Relaxed structures from a DFT study of a free-standing (-111) film of 5 cation layers cut from monoclinic (P21/c) ZrO2; with 3 H2O taken up on each face per 44 Å² cell

They can include metastable forms, forms that only their symmetry keeps from distorting, and reference structures, such as a clean host or a free molecule. Many lattices were held, and may come from another functional. Learned potentials proposed many of the starting structures, and made any amorphous part.

A film (12 H, 46 O and 20 Zr atoms), relaxed in r2SCAN+rVV10:
78
Lattice="6.7597 0 0 3.2553 6.5656 0 0 0 32" pbc="T T F"
H 1.836 1.107 7.037
H 4.917 4.228 7
O 4.246 4.913 7.132
H 4.787 5.773 7.223
H 5.287 0.01 7.392
H 3.935 0.789 7.354
O 4.935 0.916 7.386
O 2.354 0.512 7.59
H 8.307 3.867 7.623
O 8.426 4.506 8.33
O 5.626 3.536 8.909
O 0.144 0.119 9.155
Zr 3.661 4.491 9.33
O 3.371 2.447 9.366
Zr 5.413 1.538 9.57
Zr 2.07 0.874 9.754
O 7.271 6.538 9.846
Zr 7.075 4.503 10.048
O 7.403 2.329 10.358
O 5.136 5.405 10.57
O 2.323 4.6 10.889
O 5.174 1.916 11.575
O 2.355 1.133 11.958
O 6.89 4.274 12.179
Zr 7.138 2.053 12.489
O 0.169 0.016 12.644
Zr 5.382 5.689 12.766
Zr 8.882 5.012 12.903
O 4.077 4.114 13.039
Zr 3.872 2.074 13.169
O 7.372 6.432 13.503
O 1.887 2.995 13.694
O 5.827 2.196 14.074
O 5.179 6.101 14.761
O 9.126 5.286 15.132
O 3.64 1.857 15.327
Zr 7.144 6.209 15.654
O 6.934 4.169 15.787
Zr 2.137 3.271 15.919
Zr 5.624 2.604 16.079
O 7.585 1.706 16.211
Zr 3.867 6.233 16.344
O 4.12 4.019 16.671
O 5.391 0.589 16.866
O 5.833 6.342 17.237
O 1.932 3.678 17.924
O 5.871 2.88 18.305
O 3.641 6.008 18.496
Zr 3.887 3.801 18.829
O 3.68 1.761 18.961
Zr 5.635 0.863 19.096
Zr 2.374 0.186 19.232
O 7.588 5.858 19.353
Zr 7.381 3.823 19.509
O 0.868 1.6 19.82
O 5.403 4.742 20.04
O 2.584 3.959 20.423
O 5.436 1.273 21.11
O 2.623 0.469 21.429
O 7.115 3.545 21.64
Zr 0.683 1.369 21.95
Zr 5.691 4.999 22.245
O 3.743 5.902 22.154
Zr 2.346 4.336 22.43
O 4.387 3.427 22.632
Zr 4.096 1.383 22.669
O 7.615 5.756 22.844
O 2.132 2.337 23.089
O 6.091 1.37 23.669
H 6.21 2.01 24.375
O 5.405 5.36 24.41
O 2.824 4.957 24.614
H 3.824 5.085 24.645
H 9.232 5.864 24.607
H 2.971 0.101 24.776
O 3.512 0.96 24.867
H 2.841 1.645 25
H 5.925 4.767 24.962

A film (12 H, 46 O and 20 Zr atoms), relaxed in r2SCAN+rVV10:
78
Lattice="6.7597 0 0 3.2553 6.5656 0 0 0 32.3" pbc="T T F"
H 4.912 4.242 7.023
H 1.831 1.121 7.072
O 4.241 4.927 7.159
H 4.782 5.786 7.253
H 5.279 0.019 7.424
H 3.928 0.799 7.386
O 4.929 0.925 7.417
O 2.349 0.524 7.622
H 8.301 3.88 7.647
O 8.421 4.516 8.357
O 5.621 3.546 8.938
O 0.14 0.129 9.185
O 3.366 2.457 9.398
Zr 3.657 4.5 9.358
Zr 5.409 1.548 9.597
Zr 2.065 0.884 9.787
O 7.266 6.547 9.874
Zr 7.069 4.514 10.077
O 7.399 2.339 10.389
O 5.131 5.413 10.599
O 2.317 4.612 10.917
O 5.171 1.92 11.605
O 2.351 1.139 11.989
O 6.885 4.283 12.208
Zr 7.133 2.061 12.518
O 0.165 0.025 12.68
Zr 5.377 5.696 12.8
Zr 8.878 5.019 12.931
O 4.071 4.119 13.061
Zr 3.869 2.08 13.198
O 7.368 6.438 13.535
O 1.883 3.002 13.723
O 5.823 2.211 14.103
O 5.175 6.095 14.796
O 9.123 5.288 15.163
O 3.637 1.86 15.355
Zr 7.141 6.212 15.687
O 6.933 4.173 15.835
Zr 2.135 3.273 15.943
Zr 5.623 2.6 16.11
O 7.581 1.707 16.23
Zr 3.86 6.238 16.382
O 4.12 4.02 16.702
O 5.388 0.591 16.898
O 5.828 6.358 17.27
O 1.941 3.657 17.955
O 5.868 2.878 18.341
O 3.637 6.004 18.531
Zr 3.891 3.8 18.849
O 3.686 1.763 19.017
Zr 5.63 0.861 19.164
Zr 2.376 0.19 19.264
O 7.583 5.848 19.374
Zr 7.382 3.814 19.528
O 0.873 1.595 19.844
O 5.399 4.744 20.074
O 2.591 3.973 20.452
O 5.452 1.233 21.171
O 2.61 0.475 21.476
O 7.114 3.509 21.635
Zr 0.69 1.367 21.983
Zr 5.702 4.965 22.232
O 3.759 5.886 22.245
Zr 2.359 4.333 22.435
O 4.4 3.421 22.703
Zr 4.061 1.364 22.785
O 7.605 5.714 22.807
O 2.121 2.373 23.134
O 6.134 1.317 23.733
H 6.207 1.98 24.426
H 9.459 6.247 24.394
O 5.602 5.228 24.468
O 2.767 5.3 24.7
H 6.091 6.105 24.728
O 3.603 0.835 24.802
H 4.698 5.217 24.823
H 2.975 1.488 25.13
H 8.759 5.201 25.277

A film (12 H, 46 O and 20 Zr atoms), relaxed in r2SCAN+rVV10:
78
Lattice="6.7597 0 0 3.2553 6.5656 0 0 0 32.5" pbc="T T F"
H 5.759 0.682 6.998
H 4.788 4.396 7.157
H 3.058 0.668 7.458
O 4.158 5.048 7.483
O 4.992 0.584 7.575
H 4.922 6.344 7.555
O 2.154 0.657 7.813
H 8.311 3.901 7.854
H 8.315 6.202 7.882
O 8.383 4.565 8.546
O 5.637 3.508 9.146
O 0.152 0.169 9.474
Zr 3.695 4.518 9.498
O 3.357 2.463 9.581
Zr 5.398 1.55 9.844
Zr 2.054 0.917 10.048
O 7.252 6.562 10.03
Zr 7.066 4.516 10.296
O 7.403 2.374 10.646
O 5.146 5.407 10.805
O 9.062 4.653 11.109
O 5.167 1.905 11.828
O 2.357 1.137 12.207
O 6.883 4.288 12.436
Zr 7.134 2.069 12.752
O 0.174 0.035 12.912
Zr 5.379 5.691 13.019
Zr 8.885 5.021 13.116
O 4.068 4.117 13.257
Zr 3.867 2.081 13.43
O 7.374 6.442 13.752
O 1.889 3.004 13.939
O 5.816 2.233 14.323
O 5.184 6.077 15.015
O 9.128 5.285 15.384
O 3.638 1.859 15.577
Zr 7.15 6.207 15.902
O 6.939 4.172 16.07
Zr 2.138 3.277 16.166
Zr 5.626 2.599 16.337
O 7.584 1.704 16.432
Zr 3.866 6.235 16.599
O 4.125 4.017 16.925
O 5.393 0.591 17.118
O 5.833 6.363 17.487
O 1.946 3.644 18.179
O 5.873 2.872 18.564
O 3.642 5.999 18.749
Zr 3.895 3.795 19.073
O 3.692 1.758 19.243
Zr 5.635 0.854 19.386
Zr 2.381 0.185 19.483
O 7.587 5.841 19.591
Zr 7.386 3.807 19.751
O 0.878 1.588 20.065
O 5.404 4.74 20.295
O 2.594 3.97 20.675
O 5.457 1.225 21.393
O 2.614 0.47 21.697
O 7.118 3.503 21.856
Zr 0.694 1.361 22.205
Zr 5.706 4.96 22.453
O 3.763 5.881 22.469
Zr 2.363 4.327 22.658
O 4.404 3.415 22.923
Zr 4.065 1.359 23.005
O 7.609 5.708 23.028
O 2.124 2.368 23.356
O 6.138 1.311 23.956
H 6.211 1.975 24.648
H 9.464 6.242 24.615
O 5.608 5.222 24.688
O 2.772 5.295 24.921
H 6.096 6.099 24.947
O 3.607 0.83 25.021
H 4.703 5.212 25.043
H 2.979 1.482 25.349
H 8.767 5.197 25.502
